Relaxed point defects in NH5GaC5I3 (P-1)

Each is one defect in a periodic cell, named by the atoms that it adds and removes. Nearby atoms may have rearranged, and its site needn't be the most stable one. Unless it was free, the lattice is the bulk crystal's, which may come from another functional.

H in place of one I atom (C30Ga6H31I17N6, charge +1, atomic moments summing to 0.7 μB), loosely relaxed in r2SCAN+rVV10:
90
Lattice="-1.5139 -6.2126 9.2788 8.9577 2.0798 9.3372 -11.0262 8.1922 0.0936" pbc="T T T"
H -5.237 3.245 1.414
I -6.837 5.828 1.888
C -4.374 3.015 2.03
C -3.944 1.717 2.234
N -3.741 4.063 2.589
C -2.828 1.5 3.033
H -2.454 0.494 3.19
C -2.67 3.86 3.378
C -2.19 2.586 3.619
I 0.467 -0.686 3.752
H -2.21 4.744 3.806
H -9.411 4.718 3.852
H -1.319 2.457 4.252
H -4.041 -0.417 5.096
H -7.868 7.824 5.19
I 1.41 2.747 5.419
I -5.835 2.717 5.53
H -7.01 5.516 5.575
C -3.169 -0.56 5.726
C -7.009 7.666 5.833
C -2.69 -1.837 5.953
C -6.546 6.379 6.041
H -2.895 1.527 6.179
H 4.321 1.55 6.217
C -2.527 0.517 6.325
C 4.667 0.531 6.364
N -1.622 -2.054 6.741
N -5.491 6.135 6.839
C -1.416 0.286 7.129
Ga 2.295 4.257 7.221
Ga -1.077 -3.92 7.266
C -0.99 -1.014 7.32
Ga -4.941 4.264 7.321
C -5.261 8.467 7.27
I -2.408 4.298 7.389
C -4.855 7.157 7.443
I -9.565 4.313 7.462
H -0.894 1.101 7.619
H -7.919 0.963 7.656
H 6.308 1.071 7.676
H -0.133 -1.255 7.942
H -4 6.902 8.063
I -4.68 -0.013 9.101
I -1.453 8.3 9.111
I -2.166 -4.184 9.52
I 1.058 3.687 9.478
I 2.588 0.763 9.643
I -5.985 3.974 9.599
H 0.417 -2.716 10.58
H -3.43 5.379 10.676
H -9.953 3.083 10.843
H -2.744 3.018 11.045
H 4.492 2.976 11.091
C 1.269 -3.026 11.177
I -1.123 -0.161 11.192
C 1.636 -4.354 11.289
Ga -5.813 -0.294 11.335
I 5.994 -0.211 11.277
C -2.592 5.131 11.321
Ga -2.494 8.027 11.402
C -2.206 3.822 11.537
N 1.933 -2.053 11.832
Ga 1.308 -0.162 11.814
N -1.955 6.161 11.912
C -8.302 3.508 12.182
H -7.989 2.473 12.279
C -1.129 3.577 12.382
C 2.993 -2.368 12.607
H -0.802 2.556 12.557
C -0.918 5.928 12.736
C 3.417 -3.675 12.75
C -0.477 4.642 12.99
H 3.487 -1.545 13.115
H 1.843 0.554 13.076
I -4.978 1.286 13.134
H -6.745 4.301 13.463
H 0.367 4.497 13.656
H -2.23 1.608 14.557
H 5.81 -0.636 14.847
I -4.04 4.786 14.909
H -1.399 -0.706 14.952
C -1.342 1.447 15.161
C -0.898 0.157 15.379
H -0.992 3.529 15.599
C -0.649 2.508 15.739
N 0.189 -0.09 16.14
C 0.473 2.247 16.518
C 0.865 0.935 16.704
I 3.266 -1.957 16.871
H 1.736 0.678 17.3

Ga in place of one H atom (C30Ga7H29I18N6, charge +1, atomic moments summing to 0.7 μB), loosely relaxed in r2SCAN+rVV10:
90
Lattice="-1.5139 -6.2126 9.2788 8.9577 2.0798 9.3372 -11.0262 8.1922 0.0936" pbc="T T T"
H -5.205 3.327 1.338
I -6.775 5.974 1.926
C -4.363 3.061 1.971
C -3.965 1.747 2.138
N -3.731 4.075 2.591
C -2.881 1.477 2.965
H -2.538 0.456 3.101
C -2.692 3.819 3.407
I 0.48 -0.695 3.638
C -2.238 2.529 3.608
H -9.385 4.663 3.67
H -2.239 4.676 3.897
H -1.39 2.361 4.264
H -4.243 -0.454 5.237
H -7.9 7.865 5.262
I -5.875 2.793 5.478
I 1.38 2.806 5.563
H -7.014 5.553 5.567
C -3.298 -0.578 5.753
C -2.779 -1.847 5.915
C -7.038 7.693 5.898
C -6.564 6.406 6.066
H -3.028 1.509 6.201
C -2.613 0.509 6.281
H 4.253 1.562 6.368
N -1.606 -2.045 6.548
C 4.623 0.547 6.466
C -1.392 0.303 6.909
N -5.51 6.145 6.862
Ga -1.064 -3.892 7.028
C -0.904 -0.985 7.002
H -0.814 1.125 7.319
Ga -4.967 4.263 7.325
H 0.069 -1.194 7.434
I -9.554 4.3 7.442
Ga 2.256 4.315 7.412
C -5.299 8.467 7.357
I -2.455 4.25 7.485
C -4.882 7.156 7.491
H -7.865 1.031 7.707
H 6.257 1.061 7.792
H -4.028 6.888 8.106
I -1.497 8.316 9.072
I 2.335 -0.057 9.159
I -4.572 0.041 9.167
I -2.026 -4.143 9.446
I -6.124 3.944 9.566
I 1.157 3.956 9.644
Ga 0.177 -2.461 9.806
H -3.566 5.36 10.682
H -9.657 3.019 10.95
H -2.898 2.992 11.017
H 4.461 3.038 10.954
I 5.937 -0.218 11.234
C 1.433 -3.063 11.268
C -2.699 5.102 11.283
Ga -2.548 8.001 11.338
C 1.825 -4.382 11.445
I -1.09 -0.406 11.39
Ga -5.769 -0.257 11.384
Ga 1.519 -0.214 11.55
C -2.325 3.786 11.484
N -2.018 6.126 11.832
N 2.018 -2.081 11.996
C -1.214 3.526 12.277
H -0.885 2.505 12.445
C -8.198 3.51 12.459
H -7.869 2.483 12.589
C -0.941 5.878 12.6
C -0.514 4.585 12.843
C 2.984 -2.352 12.893
C 3.409 -3.653 13.094
I -4.883 1.241 13.232
I 2.231 1.471 13.228
H 3.391 -1.512 13.448
H 0.369 4.423 13.453
H 4.191 -3.847 13.819
H -2.161 1.682 14.591
I -4.034 4.714 14.84
H 5.669 -0.653 14.886
H -1.358 -0.637 15.024
C -1.28 1.519 15.203
C -0.85 0.227 15.439
H -0.912 3.599 15.609
C -0.583 2.578 15.774
N 0.227 -0.02 16.208
C 0.524 2.316 16.571
I 3.283 -1.885 16.814
C 0.903 1.001 16.769
H 1.767 0.743 17.375

Ga in place of one C atom (C29Ga7H30I18N6, charge -1), loosely relaxed in r2SCAN+rVV10:
90
Lattice="-1.5139 -6.2126 9.2788 8.9577 2.0798 9.3372 -11.0262 8.1922 0.0936" pbc="T T T"
H -5.2 3.247 1.359
C -4.35 2.984 1.981
I -6.771 5.778 2.078
C -3.984 1.668 2.186
N -3.678 4.001 2.553
C -2.896 1.401 3.007
H -2.577 0.378 3.176
C -2.618 3.75 3.343
C -2.203 2.456 3.588
I 0.369 -0.718 3.802
H -2.115 4.612 3.768
H -9.426 4.781 3.834
H -1.338 2.288 4.22
H -3.98 -0.344 5.22
H -7.839 7.895 5.152
I 1.302 2.807 5.5
I -5.795 2.807 5.583
H -7.035 5.584 5.649
C -6.994 7.741 5.813
C -3.119 -0.53 5.854
C -2.707 -1.831 6.069
H 4.367 1.638 6.103
C -6.558 6.458 6.079
C 4.696 0.623 6.301
H -2.738 1.536 6.329
C -2.427 0.506 6.471
N -1.659 -2.113 6.866
N -5.503 6.228 6.885
C -5.241 8.573 7.222
Ga -1.15 -4.013 7.272
C -1.342 0.21 7.288
Ga 2.161 4.346 7.311
Ga -4.961 4.367 7.415
C -4.853 7.265 7.445
C -0.986 -1.113 7.469
I -9.644 4.211 7.476
I -2.439 4.36 7.522
H 6.329 1.188 7.607
H -8.036 1.053 7.718
H -0.777 0.985 7.795
H -0.15 -1.396 8.103
H -4.004 7.022 8.076
I -4.763 0.047 9.103
I 2.404 0.269 9.077
I -1.327 8.244 9.185
I -2.468 -4.543 9.358
I 1.055 4.129 9.572
I -6.116 4.057 9.651
H -0.15 -2.695 10.052
H -3.46 5.334 10.748
Ga 0.954 -3.295 10.904
H 4.415 2.955 11.039
I 5.972 -0.214 11.131
H -2.656 2.998 11.08
H -9.54 2.31 11.156
I -1.125 0.017 11.329
Ga -5.766 -0.34 11.388
Ga 1.446 -0.198 11.424
C -2.594 5.116 11.366
Ga -2.538 8.024 11.408
C -9.267 3.297 11.52
C -2.146 3.824 11.564
N 1.899 -1.968 11.845
N -1.977 6.169 11.935
C -8.203 3.401 12.377
C -1.029 3.619 12.365
H -0.639 2.617 12.508
C 2.924 -2.32 12.646
H -7.679 2.481 12.652
C -0.911 5.973 12.73
C 3.365 -3.61 12.864
C -0.41 4.708 12.964
H 3.452 -1.517 13.172
I -4.854 1.175 13.206
I 2.33 1.48 13.179
H 4.216 -3.719 13.529
H 0.465 4.587 13.593
H -2.17 1.741 14.39
H -1.355 -0.58 14.785
I -4.038 4.825 14.782
H 5.751 -0.597 14.942
C -1.328 1.569 15.051
C -0.891 0.276 15.266
H -1.025 3.637 15.556
C -0.685 2.616 15.695
N 0.14 0.017 16.088
C 0.391 2.344 16.532
C 0.777 1.03 16.707
I 3.171 -1.859 16.782
H 1.611 0.76 17.348

C in place of one N atom (C31Ga6H30I18N5, charge +1), relaxed in r2SCAN+rVV10:
90
Lattice="-1.5139 -6.2126 9.2788 8.9577 2.0798 9.3372 -11.0262 8.1922 0.0936" pbc="T T T"
H -5.251 3.216 1.461
I -6.863 5.74 1.969
C -4.377 2.986 2.063
C -3.946 1.69 2.27
N -3.736 4.039 2.601
C -2.822 1.478 3.057
H -2.447 0.473 3.219
C -2.653 3.84 3.374
C -2.173 2.568 3.622
I 0.416 -0.656 3.798
H -2.185 4.729 3.786
H -9.493 4.779 3.898
H -1.294 2.441 4.244
H -4.048 -0.428 5.082
H -7.761 7.827 5.155
I 1.442 2.757 5.339
I -5.782 2.747 5.592
H -6.945 5.517 5.615
C -3.182 -0.566 5.72
C -6.918 7.672 5.821
C -2.702 -1.843 5.942
H 4.445 1.564 6.139
C -6.476 6.385 6.068
H -2.921 1.519 6.188
C -2.55 0.509 6.331
C 4.767 0.545 6.331
N -1.643 -2.063 6.742
N -5.429 6.148 6.881
Ga 2.401 4.314 7.005
C -1.447 0.276 7.142
Ga -1.087 -3.928 7.257
C -1.021 -1.025 7.331
C -5.179 8.486 7.264
Ga -4.909 4.28 7.409
I -2.338 4.29 7.446
I -9.582 4.332 7.45
C -4.79 7.175 7.471
H -0.935 1.091 7.642
H 6.394 1.094 7.659
H -8.044 0.951 7.836
H -0.173 -1.27 7.964
H -3.948 6.926 8.11
I -4.769 -0.015 9.093
I -1.466 8.329 9.192
I 2.536 1.038 9.256
I 1.064 3.32 9.383
I -2.237 -4.185 9.496
I -5.99 4 9.647
H 0.396 -2.88 10.531
H -3.516 5.424 10.736
H -9.891 2.976 10.891
C 1.268 -3.097 11.142
I -1.202 -0.003 11.069
H 4.484 2.942 11.148
H -2.792 3.071 11.072
C 1.674 -4.418 11.303
I 5.905 -0.151 11.255
Ga -5.841 -0.322 11.363
C -2.666 5.183 11.367
Ga -2.575 8.081 11.439
C -2.256 3.877 11.563
C 1.956 -2.068 11.793
Ga 1.174 -0.311 11.81
N -2.038 6.216 11.962
C -8.256 3.485 12.204
H -7.931 2.455 12.323
C -1.165 3.637 12.392
C 3.064 -2.363 12.595
H -0.817 2.622 12.556
C 3.47 -3.684 12.747
C -0.99 5.988 12.774
C -0.525 4.706 13.006
H 3.603 -1.57 13.109
I -4.964 1.253 13.137
I 2.102 1.482 13.317
H -6.688 4.277 13.452
H 0.329 4.562 13.661
H -2.278 1.63 14.62
H 5.806 -0.64 14.823
H -1.413 -0.682 14.942
I -4.053 4.779 14.91
C -1.403 1.461 15.24
C -0.942 0.173 15.416
H -1.084 3.533 15.74
C -0.738 2.511 15.866
N 0.136 -0.082 16.193
C 0.369 2.243 16.664
C 0.783 0.933 16.809
I 3.271 -1.9 16.94
H 1.654 0.673 17.402

C in place of one N atom (C31Ga6H30I18N5, charge -1), relaxed in r2SCAN+rVV10:
90
Lattice="-1.5139 -6.2126 9.2788 8.9577 2.0798 9.3372 -11.0262 8.1922 0.0936" pbc="T T T"
H -5.271 3.28 1.394
C -4.406 3.025 1.999
I -6.824 5.866 2.007
C -4.018 1.713 2.19
N -3.738 4.049 2.563
C -2.908 1.457 2.986
H -2.569 0.437 3.139
C -2.663 3.807 3.335
C -2.222 2.517 3.565
I 0.415 -0.748 3.811
H -9.415 4.685 3.829
H -2.164 4.673 3.757
H -1.343 2.359 4.181
H -4.027 -0.357 5.163
H -7.853 7.887 5.206
I -5.817 2.784 5.573
I 1.314 2.788 5.554
H -7.028 5.573 5.64
C -3.157 -0.51 5.794
C -7.001 7.725 5.856
C -2.705 -1.797 6.019
C -6.555 6.44 6.09
H -2.837 1.569 6.248
H 4.341 1.614 6.202
C -2.492 0.55 6.399
C 4.682 0.598 6.367
N -1.646 -2.038 6.813
N -5.503 6.2 6.894
C -1.396 0.296 7.213
Ga -1.087 -3.909 7.294
Ga 2.191 4.344 7.336
C -5.254 8.537 7.283
C -1 -1.014 7.405
Ga -4.97 4.332 7.404
I -9.588 4.326 7.459
I -2.431 4.344 7.487
C -4.86 7.228 7.479
H -8.042 1.056 7.721
H -0.852 1.091 7.711
H 6.31 1.146 7.685
H -0.15 -1.264 8.033
H -4.012 6.977 8.109
I -4.761 0.049 9.099
I 2.367 0.263 9.073
I -1.403 8.286 9.184
I -2.203 -4.255 9.527
I -6.072 4.021 9.641
I 1.07 4.146 9.591
H 0.429 -3.027 10.62
H -3.497 5.339 10.738
H -2.75 2.982 11.035
H -9.855 2.846 11.08
H 4.379 2.995 11.053
I -1.178 -0.153 11.237
I 5.963 -0.217 11.199
C 1.287 -3.215 11.261
C -2.633 5.094 11.348
Ga -5.807 -0.29 11.372
Ga 1.412 -0.337 11.398
Ga -2.541 7.993 11.422
C 1.697 -4.527 11.472
C -2.217 3.789 11.527
C 1.96 -2.15 11.865
N -1.991 6.126 11.929
C -1.103 3.546 12.322
H -0.734 2.533 12.448
C -8.235 3.41 12.386
H -7.894 2.391 12.536
C 3.048 -2.418 12.697
C -0.924 5.895 12.716
C 3.464 -3.73 12.906
C -0.454 4.613 12.93
I 2.231 1.44 13.107
H 3.581 -1.605 13.187
I -4.911 1.224 13.195
H -6.704 4.261 13.634
H 0.421 4.463 13.553
H -2.18 1.706 14.415
H -1.322 -0.602 14.796
H 5.775 -0.582 14.906
I -4.035 4.832 14.905
C -1.33 1.546 15.069
C -0.87 0.259 15.278
H -1.052 3.618 15.579
C -0.695 2.601 15.712
N 0.169 0.011 16.095
C 0.391 2.341 16.539
C 0.796 1.031 16.711
I 3.199 -1.856 16.807
H 1.637 0.774 17.347

C in place of one H atom (C31Ga6H29I18N6, charge +3), loosely relaxed in r2SCAN+rVV10:
90
Lattice="-1.5139 -6.2126 9.2788 8.9577 2.0798 9.3372 -11.0262 8.1922 0.0936" pbc="T T T"
H -5.119 3.357 1.323
C -4.318 3.05 1.99
I -6.722 6.037 2.017
C -3.95 1.721 2.121
N -3.712 4.025 2.693
C -2.927 1.395 3.005
H -2.622 0.36 3.131
C -2.721 3.718 3.551
C -2.305 2.409 3.728
I 0.611 -1.604 3.993
H -2.287 4.545 4.105
H -1.512 2.2 4.44
H 3.186 -0.12 4.952
I -6.068 2.908 5.368
H -4.417 -0.286 5.48
I 1.301 2.923 5.533
H -7.13 5.71 5.455
C -7.037 7.857 5.741
Ga -0.404 -3.161 6.043
C -2.775 -1.558 5.98
C -3.446 -0.352 5.96
C -6.661 6.545 5.967
H 4.367 1.72 6.167
C 4.653 0.684 6.319
H -3.363 1.72 6.524
N -1.565 -1.665 6.566
C -2.858 0.76 6.551
N -5.676 6.241 6.832
C -0.995 -0.599 7.167
C -1.624 0.63 7.184
Ga -5.149 4.352 7.221
C -5.347 8.557 7.296
Ga 2.26 4.434 7.351
I -2.62 4.427 7.452
C -5.027 7.225 7.484
H -0.01 -0.758 7.6
H 6.219 1.131 7.749
H -1.146 1.475 7.67
I -9.513 4.61 7.685
H -7.741 1.113 7.792
H -4.231 6.917 8.154
I 2.543 0.13 9.06
I -1.481 8.428 9.215
I -4.426 0.063 9.424
I -6.237 3.886 9.494
I 1.21 4.003 9.595
I -1.103 -4.637 10.385
H -3.699 5.016 10.558
I -0.942 -1.193 10.941
H -3.221 2.608 10.891
H 4.493 3.045 10.875
C -0.018 -3.055 11.031
C -2.82 4.692 11.105
I 5.991 -0.393 11.283
Ga 1.632 -0.201 11.317
H -9.589 2.864 11.348
C -2.553 3.351 11.314
Ga -2.542 7.521 11.295
C 1.31 -3.181 11.525
Ga -5.721 -0.282 11.578
N -2.012 5.652 11.597
C 1.921 -4.446 11.659
N 1.989 -2.068 11.961
C -1.446 3.004 12.076
H -1.229 1.962 12.293
C -0.909 5.321 12.296
C -7.904 3.622 12.437
H -7.441 2.644 12.537
C -0.612 4.002 12.57
H -0.267 6.127 12.637
C 3.12 -2.199 12.654
C 3.71 -3.443 12.891
H 3.577 -1.285 13.02
I 1.988 1.333 13.204
H 0.272 3.774 13.152
I -4.831 1.182 13.445
H 4.634 -3.488 13.456
H -2.166 1.93 14.759
I -3.804 5.101 14.844
H 5.791 -0.379 14.853
H -1.433 -0.425 15.111
C -1.272 1.724 15.338
C -0.88 0.412 15.529
H -0.805 3.785 15.76
C -0.516 2.748 15.901
N 0.218 0.115 16.249
I 3.29 -1.773 16.537
C 0.605 2.43 16.659
C 0.946 1.098 16.815
H 1.819 0.8 17.389

C in place of one H atom (C31Ga6H29I18N6, charge +2, atomic moments summing to 0.6 μB), relaxed in r2SCAN+rVV10:
90
Lattice="-1.5139 -6.2126 9.2788 8.9577 2.0798 9.3372 -11.0262 8.1922 0.0936" pbc="T T T"
H -5.101 3.248 1.331
C -4.274 3 1.99
I -6.756 5.816 1.952
C -3.862 1.692 2.178
N -3.677 4.026 2.624
C -2.802 1.442 3.04
H -2.449 0.427 3.193
C -2.662 3.789 3.476
C -2.196 2.507 3.7
H -9.347 4.522 3.806
I 0.525 -0.822 3.897
H -2.244 4.654 3.982
H -1.371 2.353 4.387
H -7.678 7.912 5.004
H -4.104 -0.378 5.266
H -6.885 5.588 5.425
I -5.831 2.771 5.474
I 1.378 2.846 5.591
C -6.872 7.736 5.708
C -3.194 -0.493 5.844
C -6.45 6.438 5.942
C -2.661 -1.754 6.027
H 4.448 1.613 6.144
C 4.769 0.587 6.298
H -2.972 1.599 6.302
C -2.557 0.602 6.416
N -1.531 -1.93 6.742
N -5.469 6.169 6.822
Ga -0.744 -3.711 6.953
C -1.386 0.412 7.143
C -0.891 -0.868 7.282
Ga -4.938 4.293 7.297
C -5.236 8.493 7.293
Ga 2.276 4.347 7.439
I -2.415 4.328 7.493
I -9.355 4.426 7.527
C -4.868 7.176 7.487
H -0.857 1.247 7.594
H 0.038 -1.076 7.807
H -7.807 1.054 7.755
H 6.29 1.081 7.763
H -4.076 6.899 8.177
I 2.565 0.115 9.015
I -4.575 -0.01 9.186
I -1.521 8.515 9.256
I -6.064 3.939 9.538
I 1.173 3.996 9.679
I -1.677 -3.952 9.797
C -0.361 -2.649 10.722
H -3.491 5.389 10.669
H 0.673 -5.178 10.847
I -1.058 -0.706 11.048
H -2.951 2.997 11.002
H 4.59 2.971 10.985
C 1.298 -4.412 11.295
C 0.901 -3.058 11.252
Ga 1.643 -0.181 11.283
C -2.662 5.087 11.302
Ga -5.753 -0.317 11.41
I 5.977 -0.271 11.404
C -2.354 3.753 11.501
Ga -2.504 7.962 11.511
N 1.743 -2.107 11.783
N -1.964 6.07 11.902
H -8.249 2.382 12.048
C -8.549 3.427 12.028
C -1.293 3.431 12.339
C 2.864 -2.465 12.427
C 3.261 -3.789 12.542
H -1.028 2.395 12.531
C -0.922 5.766 12.699
H 3.461 -1.655 12.842
C -0.561 4.451 12.937
I -4.813 1.223 13.196
I 2.084 1.309 13.202
H -6.843 4.16 13.154
H 0.288 4.243 13.579
H -2.239 1.742 14.808
H 5.84 -0.564 14.944
H -1.415 -0.585 15.162
I -4.064 4.813 15.162
C -1.323 1.57 15.363
C -0.883 0.274 15.558
H -0.929 3.645 15.781
C -0.594 2.621 15.91
N 0.233 0.015 16.266
C 0.556 2.347 16.639
I 3.309 -1.861 16.726
C 0.94 1.027 16.801
H 1.832 0.758 17.359

C in place of one Ga atom (C31Ga5H30I18N6, charge -1), loosely relaxed in r2SCAN+rVV10:
90
Lattice="-1.5139 -6.2126 9.2788 8.9577 2.0798 9.3372 -11.0262 8.1922 0.0936" pbc="T T T"
H -5.32 3.3 1.514
I -6.751 5.995 2.012
C -4.437 3.026 2.083
C -4.078 1.704 2.269
N -3.719 4.035 2.615
C -2.939 1.423 3.014
H -2.632 0.393 3.169
C -2.616 3.77 3.339
C -2.199 2.469 3.551
H -2.08 4.622 3.743
H -9.231 4.435 3.765
I 0.5 -0.982 3.893
H -1.299 2.29 4.129
H 3.108 -0.278 5.228
H -4.067 -0.316 5.299
I 1.332 2.907 5.508
I -5.783 2.778 5.641
H -7.053 5.613 5.75
C -3.149 -0.482 5.863
C -7.053 7.77 5.958
C -2.726 -1.779 6.081
C -6.586 6.49 6.189
H -2.732 1.592 6.259
H 4.289 1.668 6.274
C -2.406 0.566 6.399
C 4.633 0.653 6.448
N -1.615 -2.048 6.797
N -5.515 6.269 6.971
C -1.258 0.285 7.127
Ga -1.128 -3.936 7.258
C -0.888 -1.035 7.307
Ga 2.238 4.483 7.285
Ga -4.937 4.38 7.397
C -5.289 8.61 7.351
I -2.391 4.44 7.497
C -4.875 7.304 7.544
H -0.652 1.07 7.567
I -9.631 4.27 7.626
H -8.009 1.176 7.676
H 6.279 1.227 7.736
H 0.009 -1.303 7.855
H -4.011 7.063 8.155
I -4.596 0.042 9.207
I -1.29 8.196 9.246
I -2.362 -4.449 9.398
I 1.175 4.123 9.539
I 2.197 -0.003 9.559
I -6.02 3.986 9.663
H 0.019 -3.24 10.734
H -3.399 5.141 10.753
I -1.062 -0.716 10.851
H -2.652 2.783 10.977
H 4.262 2.996 11.189
C 0.954 -3.298 11.274
C 1.081 -0.79 11.265
I 6.082 -0.351 11.26
C -2.516 4.884 11.331
Ga -5.741 -0.293 11.437
N 1.585 -2.115 11.519
H -10.048 2.777 11.511
C -2.096 3.573 11.47
Ga -2.42 7.779 11.461
C 1.509 -4.501 11.663
N -1.854 5.905 11.908
C 2.783 -2.126 12.195
C -0.956 3.309 12.22
H -0.563 2.3 12.321
H 3.177 -1.14 12.42
C -8.29 3.666 12.404
C 3.361 -3.305 12.584
H -7.827 2.726 12.682
C -0.761 5.653 12.656
C -0.288 4.367 12.829
H 4.31 -3.255 13.109
I -4.878 1.211 13.29
I 2.444 1.598 13.384
H 0.613 4.184 13.407
H -2.205 1.811 14.455
H -1.336 -0.496 14.822
I -3.996 4.846 14.791
H 5.687 -0.551 15.023
C -1.341 1.652 15.089
C -0.873 0.368 15.286
H -1.06 3.723 15.589
C -0.698 2.709 15.72
N 0.186 0.128 16.079
C 0.409 2.458 16.515
I 3.245 -1.775 16.723
C 0.831 1.151 16.668
H 1.698 0.898 17.27

I in place of one Ga atom (C30Ga5H30I19N6, charge -2), relaxed in r2SCAN+rVV10:
90
Lattice="-1.5139 -6.2126 9.2788 8.9577 2.0798 9.3372 -11.0262 8.1922 0.0936" pbc="T T T"
H -5.188 3.339 1.198
C -4.415 3.056 1.904
C -4.065 1.735 2.099
I -6.893 5.877 2.081
N -3.831 4.057 2.595
C -3.049 1.445 3.006
H -2.742 0.416 3.162
C -2.875 3.777 3.497
C -2.443 2.479 3.705
I 0.532 -0.859 3.895
H -9.273 4.524 3.875
H -2.468 4.613 4.053
H -1.642 2.299 4.413
H -7.702 7.95 5.059
H -4.153 -0.441 5.281
I 1.251 2.791 5.556
H -6.934 5.639 5.6
I -5.831 2.764 5.697
C -6.869 7.798 5.735
C -3.23 -0.571 5.848
C -2.73 -1.844 6.039
H 4.486 1.693 6.04
C -6.46 6.515 6.031
C 4.809 0.678 6.237
H -2.951 1.511 6.312
C -2.559 0.504 6.419
N -1.615 -2.059 6.765
N -5.439 6.284 6.877
C -1.397 0.282 7.143
C -5.146 8.625 7.184
Ga -1.047 -3.904 7.291
C -0.952 -1.017 7.299
Ga 2.201 4.395 7.258
Ga -4.944 4.407 7.396
C -4.786 7.317 7.438
I -9.546 4.33 7.544
I -2.389 4.4 7.485
H -0.843 1.088 7.609
H 6.414 1.241 7.579
H -8.099 1.08 7.703
H -0.061 -1.245 7.875
H -3.964 7.069 8.102
I 3.031 0.678 8.933
I -4.989 0.131 9.07
I -1.375 8.247 9.263
I -2.2 -4.244 9.51
I 1.136 4.28 9.545
I -5.988 4.181 9.686
I 0.533 0.285 10.246
H -3.368 5.23 10.773
H 0.342 -2.838 10.931
H 4.377 3.032 10.889
H -2.615 2.865 11.014
H -9.905 2.978 11.043
Ga -5.861 -0.28 11.4
I 6.066 -0.316 11.371
C -2.498 4.973 11.37
C 1.677 -4.445 11.48
C 1.246 -3.123 11.468
C -2.076 3.664 11.514
Ga -2.448 7.867 11.529
I -1.901 -0.389 11.698
N -1.855 5.994 11.97
N 1.881 -2.135 12.102
H -7.802 2.433 12.291
C -8.185 3.447 12.268
C -0.948 3.403 12.284
H -0.557 2.394 12.386
C -0.78 5.744 12.742
C 3.522 -3.722 12.823
C 2.999 -2.434 12.765
C -0.299 4.46 12.912
I -5.037 1.281 13.225
H 3.486 -1.6 13.267
I 2.447 1.677 13.36
H -6.58 4.275 13.45
H 0.59 4.281 13.507
H -2.228 1.727 14.389
H -1.322 -0.564 14.706
I -3.947 4.81 14.889
H 5.74 -0.639 14.96
C -1.378 1.572 15.044
C -0.889 0.29 15.215
H -1.142 3.634 15.605
C -0.766 2.622 15.714
N 0.157 0.048 16.02
C 0.336 2.368 16.517
C 0.774 1.066 16.646
I 3.221 -1.792 16.677
H 1.632 0.812 17.259

I in place of one Ga atom (C30Ga5H30I19N6, charge -1, atomic moments summing to 0.7 μB), loosely relaxed in r2SCAN+rVV10:
90
Lattice="-1.5139 -6.2126 9.2788 8.9577 2.0798 9.3372 -11.0262 8.1922 0.0936" pbc="T T T"
H -5.176 3.297 1.208
C -4.384 3.026 1.899
I -6.877 5.854 2.038
C -4 1.712 2.082
N -3.804 4.034 2.58
C -2.967 1.438 2.972
H -2.628 0.417 3.112
C -2.825 3.77 3.463
C -2.371 2.48 3.668
H -9.344 4.631 3.849
I 0.476 -0.772 3.878
H -2.416 4.615 4.004
H -1.556 2.312 4.364
H -7.665 7.904 5.003
H -4.087 -0.413 5.187
H -6.943 5.579 5.539
I -5.839 2.746 5.592
I 1.219 2.787 5.602
C -6.839 7.735 5.685
C -3.21 -0.545 5.814
C -2.717 -1.819 6.031
H 4.557 1.623 5.993
C -6.454 6.443 5.978
C 4.859 0.601 6.192
H -2.958 1.538 6.292
C -2.578 0.531 6.425
N -1.648 -2.03 6.821
N -5.438 6.189 6.824
C -5.108 8.526 7.146
C -1.463 0.309 7.225
Ga -1.058 -3.885 7.335
Ga 2.196 4.384 7.296
C -1.024 -0.988 7.403
Ga -4.944 4.319 7.363
C -4.771 7.21 7.395
H 6.467 1.129 7.545
I -2.402 4.312 7.468
I -9.564 4.396 7.564
H -8.023 1.084 7.697
H -0.942 1.125 7.714
H -0.16 -1.225 8.016
H -3.953 6.949 8.06
I 3.066 0.66 8.868
I -4.899 0.07 9.085
I -1.427 8.31 9.223
I -2.199 -4.205 9.567
I -6.026 4.083 9.618
I 1.121 4.28 9.567
I 0.75 0.34 10.437
H -3.441 5.332 10.75
H 4.46 3.006 10.861
H 0.311 -2.854 11.044
H -9.909 2.98 11.033
H -2.732 2.961 11.053
I 6.011 -0.276 11.33
Ga -5.86 -0.301 11.386
C -2.58 5.074 11.36
C 1.68 -4.461 11.485
C 1.235 -3.145 11.541
C -2.183 3.762 11.538
Ga -2.489 7.966 11.488
I -1.776 -0.276 11.741
N -1.927 6.094 11.949
N 1.879 -2.175 12.195
H -7.765 2.407 12.199
C -8.157 3.418 12.225
C -1.071 3.503 12.33
H -0.719 2.485 12.468
C -0.861 5.847 12.732
C 3.56 -3.77 12.797
C 3.022 -2.488 12.808
C -0.404 4.56 12.936
I 2.225 1.523 13.11
I -5.003 1.238 13.202
H 3.522 -1.675 13.331
H -6.524 4.217 13.391
H 0.474 4.392 13.55
H -2.24 1.748 14.476
H -1.362 -0.558 14.804
H 5.787 -0.616 14.919
I -3.97 4.841 14.932
C -1.371 1.586 15.105
C -0.899 0.298 15.283
H -1.087 3.653 15.631
C -0.723 2.636 15.74
N 0.169 0.048 16.057
C 0.395 2.374 16.523
I 3.221 -1.827 16.689
C 0.813 1.065 16.661
H 1.676 0.804 17.264
